Relaxed point defects in GeCdIn3N5 (P2221)

Each is one defect in a periodic cell, named by the atoms that it adds and removes. Nearby atoms may have rearranged, and its site needn't be the most stable one. Unless it was free, the lattice is the bulk crystal's, which may come from another functional.

N in place of one In atom (Cd16Ge16In47N81, charge +2), loosely relaxed in r2SCAN:
160
Lattice="0 0 -10.0191 9.8333 0 -5.0096 0 -23.648 0" pbc="T T T"
In 9.823 -18.138 -13.774
In 7.36 -15.604 -13.765
In 9.812 -13.069 -13.755
In 7.34 -10.558 -13.751
N 6.16 -21.56 -12.87
N 8.415 -19.366 -12.645
N 6.1 -16.849 -12.507
N 8.564 -14.312 -12.511
N 6.093 -11.781 -12.489
N 8.538 -9.301 -12.48
N 6.046 -6.791 -12.488
N 8.946 -0.002 -12.534
N 8.407 -4.347 -12.44
N 6.191 -2.159 -12.229
In 9.824 -5.604 -11.351
Cd 7.39 -22.569 -11.29
Cd 4.922 -20.469 -11.288
In 7.372 -18.076 -11.272
In 4.906 -15.559 -11.265
In 9.817 -15.552 -11.263
In 2.437 -13.071 -11.256
In 7.345 -13.051 -11.252
In 4.969 -5.413 -11.294
Ge 2.605 -3.232 -11.253
Ge 7.409 -3.245 -11.301
Ge 4.964 -1.07 -11.305
Ge 9.824 -1.078 -11.294
In 4.869 -10.528 -11.236
In 9.808 -10.542 -11.237
In 7.344 -8.029 -11.236
N 8.602 -2.158 -10.354
N 3.733 -2.116 -10.314
N 6.382 -4.319 -10.125
N 3.713 -16.845 -10.019
N 8.628 -16.847 -10.022
N 1.22 -14.321 -9.992
N 6.138 -14.321 -9.996
N 3.664 -11.804 -10.001
N 8.55 -11.768 -9.986
N 1.219 -9.276 -9.998
N 6.033 -9.194 -9.977
N 8.637 -6.807 -9.997
N 0.892 -0.016 -10.034
N 5.827 -0.002 -10.042
N 6.33 -19.365 -9.9
N 1.401 -19.347 -9.903
N 1.843 -4.485 -9.851
N 8.598 -21.562 -9.688
N 3.662 -21.539 -9.712
N 3.471 -6.214 -9.682
N 2.849 -5.143 -9.117
Ge 0.002 -22.567 -8.782
Ge 4.932 -22.566 -8.783
Ge 2.46 -20.419 -8.776
Ge 7.392 -20.432 -8.765
In 4.918 -18.137 -8.77
In 2.446 -15.608 -8.754
In 7.364 -15.607 -8.76
In 4.896 -13.073 -8.751
In 9.797 -13.054 -8.754
Cd 0.034 -3.282 -8.765
Cd 5.049 -3.095 -8.829
Cd 2.473 -0.984 -8.801
Cd 7.413 -1.013 -8.8
In 2.432 -10.569 -8.747
In 7.308 -10.515 -8.744
In 0 -8.062 -8.682
In 9.825 -8.075 -8.748
In 4.819 -7.982 -8.671
In 7.441 -5.589 -8.746
N 3.296 -4.584 -7.951
N 1.263 -21.539 -7.843
N 6.192 -21.549 -7.832
N 3.508 -19.349 -7.637
N 8.429 -19.347 -7.632
N 1.209 -6.779 -7.559
N 1.176 -16.844 -7.497
N 6.1 -16.846 -7.499
N 3.653 -14.314 -7.499
N 8.571 -14.317 -7.507
N 1.195 -11.794 -7.487
N 6.108 -11.789 -7.495
N 3.629 -9.274 -7.494
N 8.573 -9.28 -7.488
N 6.131 -6.773 -7.534
N 8.987 -0.077 -7.514
N 4.048 -0.028 -7.541
N 8.517 -4.351 -7.35
N 1.219 -2.112 -7.294
N 6.224 -2.174 -7.224
In 4.869 -5.549 -6.355
Ge 2.324 -3.258 -6.387
Cd 2.465 -22.606 -6.277
Cd 7.384 -22.635 -6.272
Cd 0.004 -20.474 -6.264
Cd 4.922 -20.469 -6.273
In 2.454 -18.068 -6.265
In 7.372 -18.068 -6.261
In 4.907 -15.556 -6.254
In 9.818 -15.555 -6.251
In 7.354 -13.055 -6.25
In 2.372 -7.988 -6.289
Ge 7.407 -3.288 -6.263
Ge 4.928 -1.127 -6.322
In 2.44 -13.051 -6.237
In 9.807 -10.553 -6.243
In 4.883 -10.537 -6.247
In 7.364 -8.027 -6.239
N 3.674 -2.317 -5.511
N 8.622 -2.222 -5.295
N 6.275 -4.353 -5.195
N 1.396 -4.341 -5.217
N 3.708 -16.839 -5.014
N 8.625 -16.843 -5.007
N 1.214 -14.307 -4.986
N 6.14 -14.313 -4.986
N 3.672 -11.778 -4.974
N 8.583 -11.794 -4.986
N 1.235 -9.29 -4.98
N 6.125 -9.272 -4.994
N 3.703 -6.755 -5.039
N 8.624 -6.8 -4.959
N 0.921 -0.071 -5.004
N 5.784 -0.087 -5.025
N 1.406 -19.349 -4.894
N 6.315 -19.346 -4.895
N 3.657 -21.543 -4.709
N 8.566 -21.544 -4.709
Ge 0.03 -22.603 -3.753
Ge 4.907 -22.599 -3.791
Ge 2.461 -20.424 -3.766
Ge 7.363 -20.429 -3.771
In 0 -18.131 -3.757
In 4.908 -18.129 -3.76
In 2.441 -15.602 -3.752
In 4.866 -8.057 -3.761
In 2.457 -5.551 -3.795
In 7.315 -5.599 -3.766
Cd 0.006 -3.2 -3.775
Cd 4.958 -3.158 -3.815
Cd 2.474 -1.152 -3.798
Cd 7.405 -1.047 -3.775
In 4.897 -13.068 -3.736
In 2.436 -10.541 -3.714
N 1.27 -21.545 -2.828
N 3.504 -19.349 -2.627
N 4.013 -0.076 -2.556
N 1.181 -16.839 -2.488
N 3.656 -14.323 -2.499
N 1.203 -11.799 -2.482
N 1.202 -6.729 -2.504
N 3.63 -9.205 -2.424
N 3.548 -4.305 -2.418
N 1.275 -2.275 -2.102
Cd 2.478 -22.608 -1.276
Cd 0.004 -20.474 -1.262
In 2.452 -18.066 -1.253
In 2.356 -7.973 -1.202
Ge 0.023 -1.133 -1.228
In 0.051 -5.563 -1.145

N in place of one In atom (Cd16Ge16In47N81, charge +1, atomic moments summing to 0.7 μB), loosely relaxed in r2SCAN:
160
Lattice="0 0 -10.0191 9.8333 0 -5.0096 0 -23.648 0" pbc="T T T"
In 9.827 -18.141 -13.78
In 7.36 -15.6 -13.766
In 9.81 -13.061 -13.753
In 7.333 -10.548 -13.746
In 9.819 -8.057 -13.69
N 6.166 -21.565 -12.879
N 8.42 -19.367 -12.651
N 6.102 -16.849 -12.508
N 8.56 -14.309 -12.508
N 6.086 -11.777 -12.481
N 8.528 -9.301 -12.467
N 6.039 -6.777 -12.473
N 8.964 -0.008 -12.539
N 8.409 -4.345 -12.446
N 6.201 -2.154 -12.236
Cd 7.404 -22.589 -11.299
Cd 4.93 -20.483 -11.297
In 7.378 -18.079 -11.277
In 4.908 -15.557 -11.264
In 9.819 -15.548 -11.264
In 2.436 -13.064 -11.252
In 9.818 -5.596 -11.339
Ge 7.414 -3.245 -11.302
Ge 4.965 -1.078 -11.313
In 7.342 -13.041 -11.247
In 4.861 -10.51 -11.227
In 9.804 -10.529 -11.226
In 7.333 -8.013 -11.227
In 2.38 -7.904 -11.151
In 4.944 -5.415 -11.241
Ge 2.605 -3.252 -11.237
N 8.614 -2.155 -10.363
N 3.738 -2.109 -10.328
N 5.832 -23.643 -10.057
N 6.399 -4.303 -10.123
N 3.714 -16.844 -10.02
N 8.63 -16.846 -10.025
N 1.218 -14.319 -9.989
N 6.136 -14.319 -9.993
N 3.659 -11.801 -9.994
N 8.543 -11.763 -9.978
N 1.213 -9.269 -9.993
N 6.019 -9.182 -9.963
N 8.634 -6.807 -9.984
N 0.9 -0.016 -10.044
N 6.336 -19.366 -9.906
N 1.404 -19.347 -9.909
N 1.827 -4.489 -9.861
N 8.608 -21.563 -9.695
N 3.667 -21.537 -9.721
N 3.488 -6.241 -9.698
N 2.749 -5.208 -9.066
Ge 0.011 -22.576 -8.79
Ge 4.938 -22.573 -8.792
Ge 2.465 -20.423 -8.784
Ge 7.4 -20.439 -8.772
In 4.924 -18.141 -8.774
In 2.447 -15.605 -8.753
In 7.366 -15.604 -8.762
In 9.796 -13.042 -8.75
Cd 0.044 -3.303 -8.782
Cd 5.002 -3.151 -8.81
Cd 2.48 -1.009 -8.805
Cd 7.41 -1.035 -8.813
In 4.894 -13.064 -8.748
In 2.425 -10.553 -8.742
In 7.297 -10.496 -8.738
In 9.828 -8.058 -8.724
In 4.779 -7.942 -8.681
In 7.432 -5.579 -8.738
N 3.33 -4.526 -7.918
N 1.269 -21.539 -7.849
N 6.197 -21.55 -7.839
N 3.512 -19.348 -7.643
N 8.433 -19.349 -7.637
N 1.176 -16.844 -7.498
N 6.102 -16.845 -7.501
N 3.65 -14.31 -7.495
N 8.569 -14.314 -7.505
N 1.189 -11.79 -7.481
N 6.101 -11.784 -7.487
N 3.624 -9.271 -7.485
N 8.562 -9.275 -7.477
N 1.192 -6.788 -7.545
N 6.116 -6.767 -7.53
N 8.993 -0.078 -7.524
N 4.054 -0.026 -7.548
N 8.523 -4.35 -7.348
N 1.234 -2.138 -7.305
N 6.234 -2.169 -7.24
Ge 2.36 -3.334 -6.456
In 4.836 -5.526 -6.371
Cd 7.388 -22.657 -6.281
Cd 2.475 -22.62 -6.283
Cd 0.012 -20.484 -6.27
Cd 4.93 -20.479 -6.281
In 2.46 -18.07 -6.27
In 7.376 -18.072 -6.267
In 4.909 -15.552 -6.255
In 9.819 -15.552 -6.252
In 2.37 -7.98 -6.276
Ge 7.405 -3.285 -6.272
Ge 0.016 -1.101 -6.298
Ge 4.929 -1.146 -6.335
In 2.436 -13.04 -6.232
In 7.352 -13.046 -6.248
In 4.874 -10.523 -6.239
In 9.807 -10.534 -6.235
In 7.345 -8.01 -6.235
N 3.674 -2.338 -5.54
N 8.623 -2.217 -5.302
N 6.274 -4.353 -5.205
N 1.399 -4.343 -5.221
N 3.711 -16.837 -5.016
N 8.626 -16.842 -5.009
N 1.211 -14.304 -4.982
N 6.137 -14.308 -4.984
N 3.662 -11.771 -4.962
N 8.579 -11.79 -4.982
N 1.228 -9.286 -4.965
N 6.113 -9.267 -4.981
N 3.701 -6.756 -5.032
N 8.612 -6.8 -4.957
N 0.937 -0.078 -5.015
N 5.784 -0.091 -5.038
N 1.41 -19.346 -4.898
N 6.32 -19.346 -4.899
N 3.665 -21.538 -4.717
N 8.572 -21.548 -4.716
Ge 0.041 -22.617 -3.763
Ge 4.91 -22.61 -3.801
Ge 2.466 -20.428 -3.772
Ge 7.369 -20.437 -3.778
In 0.002 -18.134 -3.761
In 4.913 -18.132 -3.764
In 2.441 -15.599 -3.753
In 7.3 -5.592 -3.762
In 2.455 -5.543 -3.786
Cd 0.018 -3.21 -3.782
Cd 4.955 -3.167 -3.819
Cd 2.487 -1.202 -3.821
Cd 7.412 -1.057 -3.78
In 4.892 -13.059 -3.732
In 2.436 -10.519 -3.691
In 4.857 -8.04 -3.74
N 1.276 -21.547 -2.836
N 3.509 -19.348 -2.631
N 4.015 -0.082 -2.571
N 1.181 -16.839 -2.489
N 3.653 -14.324 -2.496
N 1.199 -11.796 -2.473
N 1.202 -6.723 -2.486
N 3.614 -9.184 -2.394
N 3.559 -4.298 -2.426
N 1.283 -2.277 -2.106
Cd 2.488 -22.629 -1.288
Cd 0.011 -20.488 -1.27
In 2.457 -18.069 -1.257
Ge 0.032 -1.141 -1.238
In 0.057 -5.544 -1.12

Cd in place of one N atom (Cd17Ge16In48N79, charge +1), loosely relaxed in r2SCAN:
160
Lattice="0 0 -10.0191 9.8333 0 -5.0096 0 -23.648 0" pbc="T T T"
Ge 9.698 -22.699 -13.797
In 7.412 -15.575 -13.792
In 9.831 -8.074 -13.781
Cd 9.799 -3.195 -13.777
Ge 7.418 -20.427 -13.693
N 6.144 -21.528 -12.81
N 8.483 -19.357 -12.592
N 6.141 -16.813 -12.523
N 8.635 -14.324 -12.536
N 6.157 -11.79 -12.522
N 8.592 -9.289 -12.516
N 6.1 -6.792 -12.53
N 8.834 -0.101 -12.524
N 8.407 -4.321 -12.406
N 6.131 -2.174 -12.189
In 4.949 -15.463 -11.355
Cd 7.34 -22.651 -11.253
Cd 4.871 -20.458 -11.259
In 2.458 -18.08 -11.268
In 7.42 -18.027 -11.309
In 2.467 -13.031 -11.267
In 7.416 -13.032 -11.299
In 4.926 -10.542 -11.267
In 7.373 -8.02 -11.272
In 4.9 -5.519 -11.272
In 9.821 -5.52 -11.276
Ge 7.348 -3.272 -11.267
Ge 9.779 -1.129 -11.27
Ge 4.88 -1.153 -11.241
N 3.614 -2.162 -10.309
N 8.541 -2.17 -10.323
N 3.733 -16.767 -10.108
N 8.687 -16.824 -10.054
N 1.372 -4.317 -10.13
N 6.296 -4.324 -10.124
N 1.318 -19.385 -9.977
N 1.265 -14.313 -10.011
N 6.198 -14.305 -10.037
N 3.714 -11.807 -10.013
N 8.634 -11.795 -10.031
N 1.249 -9.293 -10.023
N 6.166 -9.295 -10.023
N 3.713 -6.789 -10.005
N 8.635 -6.793 -10.007
N 0.816 -0.06 -10.041
N 5.769 -0.038 -10.011
N 6.279 -19.266 -9.921
N 3.563 -21.61 -9.787
N 8.496 -21.518 -9.684
Ge 2.204 -20.605 -8.863
In 5.254 -17.595 -8.908
Ge 4.826 -22.632 -8.806
Ge 9.782 -22.575 -8.788
Ge 7.327 -20.363 -8.78
In 0.013 -18.133 -8.769
In 2.479 -15.574 -8.775
In 7.567 -15.431 -8.808
In 0.02 -13.051 -8.777
In 4.947 -13.063 -8.775
In 2.469 -10.554 -8.773
In 7.389 -10.555 -8.776
In 4.911 -8.077 -8.774
In 9.831 -8.079 -8.772
In 2.439 -5.583 -8.768
In 7.357 -5.597 -8.767
Cd 4.89 -3.212 -8.754
Cd 9.806 -3.225 -8.77
Cd 2.396 -1.078 -8.768
Cd 7.338 -1.106 -8.78
N 6.01 -21.429 -7.869
N 1.094 -21.676 -7.848
Cd 4.218 -19.713 -7.755
N 8.384 -19.301 -7.661
N 1.261 -16.881 -7.522
N 6.349 -16.577 -7.452
N 3.704 -14.321 -7.529
N 8.716 -14.225 -7.501
N 1.238 -11.802 -7.519
N 6.162 -11.81 -7.521
N 3.676 -9.297 -7.51
N 8.591 -9.297 -7.509
N 1.184 -6.796 -7.522
N 6.094 -6.8 -7.52
N 3.978 -0.016 -7.512
N 8.921 -0.04 -7.544
N 3.485 -4.317 -7.39
N 8.396 -4.322 -7.396
N 1.223 -2.146 -7.187
N 6.14 -2.133 -7.187
Cd 7.404 -22.728 -6.297
Cd 2.412 -22.63 -6.27
Cd 9.726 -20.498 -6.301
In 7.39 -18.021 -6.252
In 0.063 -15.549 -6.295
In 2.483 -13.042 -6.28
In 7.414 -13.03 -6.264
In 0.014 -10.533 -6.277
In 4.931 -10.542 -6.28
In 2.458 -8.022 -6.269
In 7.371 -8.025 -6.267
In 4.895 -5.525 -6.265
In 9.811 -5.521 -6.264
Ge 2.43 -3.252 -6.261
Ge 7.334 -3.264 -6.266
Ge 9.792 -1.151 -6.284
Ge 4.871 -1.102 -6.265
Cd 0.008 -20.508 -6.228
In 2.547 -18.008 -6.234
In 4.964 -15.476 -6.231
Cd 5.323 -20.879 -5.759
N 8.525 -2.154 -5.336
N 3.623 -2.132 -5.324
N 1.389 -4.32 -5.123
N 6.287 -4.319 -5.12
N 5.756 -23.621 -5.026
N 3.776 -16.778 -4.988
N 8.68 -16.832 -5.006
N 1.27 -14.314 -5.022
N 6.202 -14.268 -4.976
N 3.702 -11.789 -5.027
N 8.632 -11.786 -5.004
N 1.248 -9.292 -5.02
N 6.159 -9.297 -5.02
N 3.714 -6.797 -4.995
N 8.627 -6.796 -4.998
N 0.822 -0.003 -5.032
N 1.447 -19.336 -4.932
N 6.422 -19.281 -4.792
N 8.505 -21.564 -4.699
N 3.603 -21.616 -4.621
In 0.018 -18.118 -3.774
In 0.08 -12.999 -3.78
In 4.931 -13.017 -3.77
In 2.486 -10.529 -3.767
In 7.385 -10.543 -3.763
In 4.919 -8.074 -3.76
In 2.441 -5.593 -3.757
In 7.359 -5.586 -3.76
Cd 4.869 -3.209 -3.759
Cd 2.39 -1.076 -3.785
Cd 7.287 -1.129 -3.77
Ge 4.884 -22.652 -3.657
Ge 2.443 -20.416 -3.75
In 4.928 -18.097 -3.739
In 2.46 -15.572 -3.746
N 1.2 -21.509 -2.849
N 3.505 -19.333 -2.641
N 1.207 -16.848 -2.499
N 3.672 -14.269 -2.54
N 1.267 -11.765 -2.501
N 3.688 -9.287 -2.489
N 1.178 -6.797 -2.51
N 3.986 -0.094 -2.478
N 3.483 -4.322 -2.381
N 1.233 -2.16 -2.199
Cd 2.357 -22.696 -1.328
In 0.013 -10.533 -1.257
In 2.457 -8.02 -1.253
In 0.031 -15.542 -1.247
Ge 2.428 -3.262 -1.247

Cd in place of one N atom (Cd17Ge16In48N79, charge +3), loosely relaxed in r2SCAN:
160
Lattice="0 0 -10.0191 9.8333 0 -5.0096 0 -23.648 0" pbc="T T T"
Ge 9.697 -22.695 -13.782
In 7.41 -15.564 -13.786
In 7.381 -10.54 -13.774
In 9.831 -8.077 -13.774
Cd 9.804 -3.211 -13.766
Ge 7.401 -20.424 -13.718
In 9.814 -18.105 -13.749
N 6.159 -21.53 -12.826
N 8.451 -19.355 -12.592
N 6.126 -16.817 -12.519
N 8.641 -14.34 -12.53
N 6.157 -11.807 -12.515
N 8.588 -9.294 -12.51
N 6.099 -6.793 -12.523
N 8.857 -0.078 -12.505
N 8.408 -4.316 -12.396
N 6.139 -2.161 -12.177
In 4.936 -15.425 -11.389
Cd 7.341 -22.659 -11.251
Cd 4.903 -20.455 -11.327
In 7.394 -18.031 -11.301
In 7.416 -13.04 -11.293
In 4.926 -10.541 -11.264
In 2.457 -8.024 -11.266
In 7.369 -8.021 -11.265
In 4.901 -5.523 -11.263
In 9.82 -5.527 -11.266
Ge 7.352 -3.273 -11.253
Ge 9.788 -1.132 -11.251
Cd 9.818 -20.488 -11.224
Ge 4.886 -1.153 -11.235
N 8.541 -2.157 -10.312
N 3.618 -2.15 -10.303
N 8.668 -16.843 -10.055
N 3.696 -16.737 -10.129
N 1.375 -4.31 -10.122
N 6.299 -4.321 -10.114
N 1.312 -19.343 -9.982
N 1.256 -14.308 -10.015
N 6.186 -14.334 -10.028
N 3.708 -11.82 -10.019
N 8.628 -11.809 -10.027
N 1.246 -9.299 -10.021
N 6.162 -9.302 -10.018
N 3.712 -6.792 -9.998
N 8.631 -6.796 -9.999
N 0.845 -0.022 -10.023
N 5.771 -0.021 -10.005
N 6.215 -19.277 -9.848
N 3.631 -21.497 -9.678
N 8.506 -21.515 -9.687
Ge 2.056 -20.708 -9.053
In 5.271 -17.453 -9.006
Ge 9.786 -22.577 -8.771
Ge 7.358 -20.377 -8.762
In 2.45 -15.549 -8.765
In 7.571 -15.434 -8.802
In 4.94 -13.057 -8.775
In 0.012 -13.041 -8.774
In 2.466 -10.553 -8.773
In 7.387 -10.554 -8.773
In 4.912 -8.075 -8.768
In 9.83 -8.078 -8.764
In 2.441 -5.587 -8.759
In 7.361 -5.597 -8.755
Cd 9.815 -3.229 -8.753
Cd 2.401 -1.115 -8.753
Cd 7.358 -1.116 -8.757
Ge 4.879 -22.677 -8.744
Cd 4.894 -3.226 -8.746
Cd 4.33 -19.796 -8.146
N 1.126 -21.637 -7.822
N 6.055 -21.444 -7.835
N 8.402 -19.286 -7.671
N 1.277 -16.906 -7.521
N 3.699 -14.327 -7.53
N 8.701 -14.241 -7.497
N 1.233 -11.806 -7.519
N 6.156 -11.819 -7.52
N 3.673 -9.301 -7.51
N 8.587 -9.302 -7.504
N 1.183 -6.797 -7.517
N 6.096 -6.8 -7.512
N 3.98 -0.024 -7.487
N 8.916 -0.004 -7.51
N 6.306 -16.624 -7.445
N 3.488 -4.313 -7.38
N 8.405 -4.315 -7.386
N 1.227 -2.14 -7.171
N 6.149 -2.131 -7.181
Cd 7.366 -22.717 -6.255
Cd 9.69 -20.523 -6.327
In 2.591 -18.1 -6.31
In 7.419 -18.016 -6.252
In 0.067 -15.565 -6.294
In 2.475 -13.033 -6.279
In 7.408 -13.02 -6.26
In 0.01 -10.532 -6.272
In 4.927 -10.536 -6.28
In 2.457 -8.024 -6.265
In 7.37 -8.027 -6.259
In 4.9 -5.527 -6.254
In 9.816 -5.527 -6.254
Ge 7.348 -3.261 -6.255
Ge 9.799 -1.131 -6.269
Cd 2.422 -22.667 -6.239
In 4.946 -15.461 -6.221
Ge 2.43 -3.262 -6.247
Ge 4.881 -1.128 -6.242
Cd 5.184 -20.739 -5.831
N 3.624 -2.14 -5.308
N 8.54 -2.136 -5.323
N 1.385 -4.32 -5.11
N 6.299 -4.311 -5.112
N 0.828 -23.644 -5.015
N 1.462 -19.349 -4.951
N 3.767 -16.831 -5.043
N 8.681 -16.824 -5.008
N 1.262 -14.326 -5.03
N 6.197 -14.28 -4.977
N 3.696 -11.793 -5.029
N 8.624 -11.791 -5.001
N 1.242 -9.296 -5.017
N 6.156 -9.304 -5.015
N 3.713 -6.799 -4.99
N 8.628 -6.798 -4.991
N 5.764 0 -5.005
N 6.411 -19.275 -4.819
N 8.53 -21.544 -4.688
N 3.608 -21.606 -4.622
Ge 2.44 -20.421 -3.753
In 0.041 -18.117 -3.804
In 2.459 -15.593 -3.792
In 0.075 -13.006 -3.782
In 4.929 -13.004 -3.776
In 2.48 -10.526 -3.765
In 4.918 -8.074 -3.755
In 7.361 -5.591 -3.751
Cd 2.409 -1.095 -3.771
Cd 7.304 -1.148 -3.752
Ge 4.898 -22.645 -3.683
In 4.926 -18.085 -3.747
In 2.442 -5.598 -3.747
Cd 4.881 -3.229 -3.744
N 1.207 -21.5 -2.83
N 3.505 -19.334 -2.643
N 3.651 -14.28 -2.577
N 1.203 -16.847 -2.517
N 1.256 -11.774 -2.505
N 3.686 -9.296 -2.486
N 1.18 -6.801 -2.502
N 4.002 -0.049 -2.455
N 3.484 -4.317 -2.372
N 1.241 -2.133 -2.182
Cd 2.374 -22.728 -1.34
In 2.466 -18.054 -1.287
In 0.042 -15.533 -1.253
In 2.461 -13.028 -1.26
In 0.009 -10.531 -1.254
Ge 2.43 -3.261 -1.239

Cd in place of one N atom (Cd17Ge16In48N79, charge +2, atomic moments summing to 0.7 μB), loosely relaxed in r2SCAN:
160
Lattice="0 0 -10.0191 9.8333 0 -5.0096 0 -23.648 0" pbc="T T T"
Ge 9.702 -22.696 -13.792
In 7.406 -15.568 -13.79
In 7.382 -10.541 -13.779
In 9.831 -8.074 -13.778
Cd 9.803 -3.202 -13.774
Ge 7.415 -20.425 -13.699
N 6.15 -21.525 -12.812
N 8.475 -19.353 -12.595
N 6.131 -16.816 -12.523
N 8.634 -14.33 -12.534
N 6.155 -11.797 -12.519
N 8.59 -9.292 -12.515
N 6.1 -6.793 -12.528
N 8.847 -0.088 -12.517
N 8.408 -4.319 -12.404
N 6.136 -2.165 -12.187
In 4.942 -15.449 -11.364
Cd 7.342 -22.656 -11.252
Cd 4.887 -20.45 -11.28
In 7.415 -18.026 -11.31
In 2.463 -13.031 -11.272
In 7.413 -13.035 -11.296
In 4.925 -10.54 -11.266
In 7.372 -8.019 -11.27
In 4.902 -5.52 -11.27
In 9.822 -5.522 -11.272
Ge 7.352 -3.271 -11.264
Ge 9.785 -1.128 -11.264
Cd 9.831 -20.503 -11.23
Ge 4.884 -1.154 -11.237
N 3.618 -2.16 -10.305
N 8.543 -2.163 -10.322
N 3.717 -16.758 -10.114
N 8.679 -16.828 -10.054
N 1.375 -4.315 -10.128
N 6.299 -4.321 -10.122
N 1.307 -19.365 -9.984
N 1.259 -14.312 -10.013
N 6.19 -14.315 -10.032
N 3.708 -11.811 -10.016
N 8.629 -11.801 -10.03
N 1.247 -9.295 -10.024
N 6.164 -9.297 -10.022
N 3.713 -6.79 -10.003
N 8.634 -6.794 -10.004
N 0.832 -0.043 -10.034
N 5.77 -0.03 -10.009
N 6.271 -19.271 -9.905
N 3.594 -21.555 -9.74
N 8.503 -21.519 -9.683
In 5.253 -17.569 -8.956
Ge 2.147 -20.623 -8.926
Ge 4.848 -22.648 -8.783
Ge 9.789 -22.576 -8.78
Ge 7.343 -20.368 -8.777
In 0 -18.119 -8.761
In 2.467 -15.564 -8.772
In 7.559 -15.436 -8.805
In 4.941 -13.058 -8.776
In 0.014 -13.046 -8.776
In 2.465 -10.552 -8.773
In 7.386 -10.554 -8.775
In 4.912 -8.075 -8.771
In 9.83 -8.078 -8.769
In 2.441 -5.585 -8.764
In 7.36 -5.595 -8.763
Cd 9.811 -3.225 -8.765
Cd 2.401 -1.094 -8.762
Cd 7.347 -1.111 -8.774
Cd 4.895 -3.218 -8.748
N 6.03 -21.432 -7.859
Cd 4.264 -19.764 -7.877
N 1.106 -21.657 -7.836
N 8.391 -19.295 -7.665
N 1.269 -16.892 -7.522
N 6.318 -16.608 -7.457
N 3.697 -14.321 -7.53
N 8.701 -14.235 -7.501
N 1.233 -11.804 -7.52
N 6.156 -11.812 -7.52
N 3.674 -9.299 -7.511
N 8.589 -9.3 -7.508
N 1.184 -6.797 -7.52
N 6.097 -6.8 -7.518
N 3.979 -0.014 -7.503
N 8.925 -0.03 -7.533
N 3.488 -4.315 -7.386
N 8.401 -4.317 -7.392
N 1.226 -2.143 -7.182
N 6.146 -2.126 -7.183
Cd 7.4 -22.734 -6.284
Cd 2.415 -22.643 -6.258
Cd 9.71 -20.512 -6.311
In 2.563 -18.057 -6.271
In 7.398 -18.022 -6.253
In 0.064 -15.554 -6.296
In 2.477 -13.036 -6.279
In 7.407 -13.025 -6.263
In 0.011 -10.531 -6.274
In 4.927 -10.538 -6.278
In 2.457 -8.023 -6.267
In 7.371 -8.025 -6.264
In 4.899 -5.525 -6.261
In 9.814 -5.522 -6.26
Ge 2.432 -3.254 -6.256
Ge 7.341 -3.26 -6.261
Ge 4.875 -1.108 -6.256
Ge 9.801 -1.143 -6.276
In 4.951 -15.473 -6.234
Cd 5.293 -20.861 -5.769
N 3.625 -2.131 -5.318
N 8.533 -2.144 -5.33
N 1.389 -4.319 -5.119
N 6.294 -4.314 -5.118
N 5.757 -23.619 -5.019
N 3.768 -16.806 -5.018
N 8.674 -16.827 -5.008
N 1.266 -14.319 -5.025
N 6.193 -14.276 -4.981
N 3.698 -11.791 -5.027
N 8.626 -11.79 -5.004
N 1.245 -9.294 -5.019
N 6.158 -9.3 -5.019
N 3.714 -6.799 -4.994
N 8.628 -6.798 -4.997
N 0.828 0.001 -5.026
N 1.453 -19.341 -4.939
N 6.417 -19.282 -4.803
N 8.515 -21.557 -4.693
N 3.602 -21.612 -4.617
In 0.026 -18.119 -3.785
In 2.461 -15.583 -3.767
In 0.072 -13.005 -3.781
In 4.928 -13.013 -3.771
In 2.481 -10.528 -3.765
In 4.918 -8.074 -3.759
In 2.443 -5.594 -3.754
In 7.36 -5.588 -3.758
Cd 4.876 -3.215 -3.755
Cd 2.398 -1.083 -3.777
Cd 7.295 -1.13 -3.765
Ge 4.886 -22.649 -3.658
Ge 2.441 -20.417 -3.748
In 4.925 -18.097 -3.745
N 1.205 -21.505 -2.837
N 3.505 -19.331 -2.639
N 3.662 -14.276 -2.555
N 1.205 -16.845 -2.507
N 1.259 -11.772 -2.503
N 3.686 -9.291 -2.488
N 1.179 -6.797 -2.508
N 3.989 -0.075 -2.462
N 3.486 -4.32 -2.379
N 1.239 -2.151 -2.192
Cd 2.372 -22.698 -1.319
In 2.458 -18.069 -1.263
In 0.032 -15.538 -1.25
In 0.01 -10.532 -1.255
In 2.456 -8.019 -1.251
Ge 2.431 -3.263 -1.244
